Relaxed surfaces of SnMnNi2 (Fm-3m)

Miller indices refer to the conventional cell with roughly a = 6.0 Å. A slab's termination, or an adsorbate's site, needn't be the most stable one. Unless it was free, the lattice is the bulk crystal's, which may come from another functional.

A (110) slab (5 Mn, 10 Ni and 5 Sn atoms, net moment 23.9 μB), relaxed in r2SCAN:
20
Lattice="4.2564 0 0 0 6.0194 0 0 0 22.7927" pbc="T T F"
Sn 0 0 6.9
Mn 0 3.01 7.116
Ni 2.128 1.402 7.308
Ni 2.128 4.618 7.308
Ni 0 1.459 9.22
Ni 0 4.56 9.22
Mn 2.128 0 9.327
Sn 2.128 3.01 9.261
Sn 0 0 11.396
Ni 2.128 1.538 11.396
Mn 0 3.01 11.396
Ni 2.128 4.481 11.396
Mn 2.128 0 13.465
Sn 2.128 3.01 13.532
Ni 0 1.459 13.572
Ni 0 4.56 13.572
Ni 2.128 1.402 15.484
Ni 2.128 4.618 15.484
Mn 0 3.01 15.677
Sn 0 0 15.893

A (331) slab (16 Mn, 32 Ni and 16 Sn atoms, net moment 74.8 μB), relaxed in r2SCAN:
64
Lattice="4.2564 0 0 0 18.553 0 0 0 25.3275" pbc="T T F"
Mn 0 2.772 7.285
Sn 0 18.421 7.622
Sn 2.128 9.173 7.695
Ni 2.128 1.303 7.756
Ni 0 10.501 7.799
Ni 0 7.884 8.335
Ni 2.128 17.17 8.358
Mn 2.128 6.362 8.484
Mn 0 15.644 8.536
Ni 0 4.917 8.94
Sn 0 12.77 8.929
Sn 2.128 3.499 9.031
Ni 2.128 14.232 9.058
Ni 2.128 11.271 9.432
Ni 0 1.876 9.581
Mn 2.128 0.485 10.005
Mn 0 9.784 9.987
Ni 0 17.622 10.227
Ni 2.128 8.329 10.261
Sn 0 6.852 10.614
Sn 2.128 16.151 10.669
Ni 2.128 5.34 10.92
Ni 0 14.587 10.946
Mn 0 3.871 11.26
Mn 2.128 13.159 11.287
Ni 2.128 2.488 11.52
Ni 0 11.81 11.467
Sn 2.128 10.332 11.943
Sn 0 1.005 12.01
Ni 0 8.832 12.33
Ni 2.128 18.108 12.386
Mn 2.128 7.33 12.663
Mn 0 16.594 12.665
Ni 0 5.816 12.941
Ni 2.128 15.092 12.998
Sn 2.128 4.365 13.318
Sn 0 13.591 13.385
Ni 0 2.883 13.808
Ni 2.128 12.114 13.861
Mn 0 10.765 14.041
Mn 2.128 1.5 14.068
Ni 0 0.031 14.408
Ni 2.128 9.336 14.381
Sn 0 7.773 14.659
Sn 2.128 17.072 14.714
Ni 2.128 6.302 15.1
Ni 0 15.595 15.066
Mn 0 4.886 15.323
Mn 2.128 14.14 15.341
Ni 2.128 3.494 15.747
Ni 0 12.653 15.896
Sn 0 1.872 16.297
Ni 0 9.692 16.27
Ni 2.128 0.453 16.387
Sn 2.128 11.154 16.398
Mn 2.128 8.28 16.791
Mn 0 17.561 16.843
Ni 0 6.754 16.97
Ni 2.128 16.039 16.992
Ni 2.128 13.422 17.528
Ni 0 4.068 17.572
Sn 0 14.75 17.633
Sn 2.128 5.503 17.706
Mn 2.128 2.599 18.043

A (221) slab (11 Mn, 22 Ni and 11 Sn atoms, net moment 51.5 μB), relaxed in r2SCAN:
44
Lattice="4.2564 0 0 0 12.7691 0 0 0 25.3156" pbc="T T F"
Ni 2.128 1.158 7.469
Sn 0 12.609 7.507
Mn 2.128 6.371 7.802
Sn 2.128 3.528 8.35
Ni 2.128 11.413 8.321
Ni 0 4.955 8.392
Mn 0 9.945 8.644
Ni 0 2.112 9.025
Ni 2.128 8.584 9.263
Sn 0 7.198 9.514
Mn 2.128 0.734 9.736
Ni 2.128 5.62 10.163
Ni 0 12.108 10.166
Mn 0 4.238 10.678
Sn 2.128 10.677 10.715
Ni 2.128 2.922 11.004
Ni 0 9.205 11.214
Sn 0 1.51 11.614
Mn 2.128 7.754 11.684
Ni 0 6.38 12.033
Ni 2.128 0.076 12.178
Sn 2.128 4.966 12.658
Mn 0 11.35 12.658
Ni 2.128 9.856 13.137
Ni 0 3.551 13.283
Mn 2.128 2.177 13.631
Sn 0 8.421 13.701
Ni 0 0.726 14.102
Ni 2.128 7.009 14.311
Mn 0 5.694 14.638
Sn 2.128 12.023 14.6
Ni 0 10.593 15.149
Ni 2.128 4.311 15.153
Mn 2.128 9.198 15.58
Sn 0 2.734 15.802
Ni 2.128 1.347 16.052
Ni 0 7.82 16.291
Mn 0 12.755 16.671
Ni 0 4.976 16.924
Sn 2.128 6.403 16.966
Ni 2.128 11.288 16.994
Mn 2.128 3.56 17.514
Ni 2.128 8.774 17.846
Sn 0 10.092 17.809

A (111) slab (6 Mn, 12 Ni and 6 Sn atoms, net moment 28 μB), relaxed in r2SCAN:
24
Lattice="4.2564 0 0 0 7.3722 0 0 0 24.7059" pbc="T T F"
Mn 0 2.443 7.33
Ni 2.128 1.297 8.257
Ni 0 4.868 8.351
Sn 0 7.338 8.651
Sn 2.128 3.739 8.753
Ni 2.128 6.186 9.71
Ni 0 2.447 9.802
Mn 2.128 1.235 10.674
Mn 0 4.924 10.72
Ni 0 0.007 11.338
Ni 2.128 3.695 11.404
Sn 0 2.457 12.353
Sn 2.128 6.144 12.353
Ni 2.128 1.22 13.302
Ni 0 4.908 13.368
Mn 2.128 3.68 14.032
Mn 0 7.363 13.985
Ni 0 2.468 14.904
Ni 2.128 6.101 14.996
Sn 2.128 1.176 15.953
Sn 0 4.949 16.055
Ni 0 0.046 16.355
Ni 2.128 3.618 16.449
Mn 0 2.472 17.376
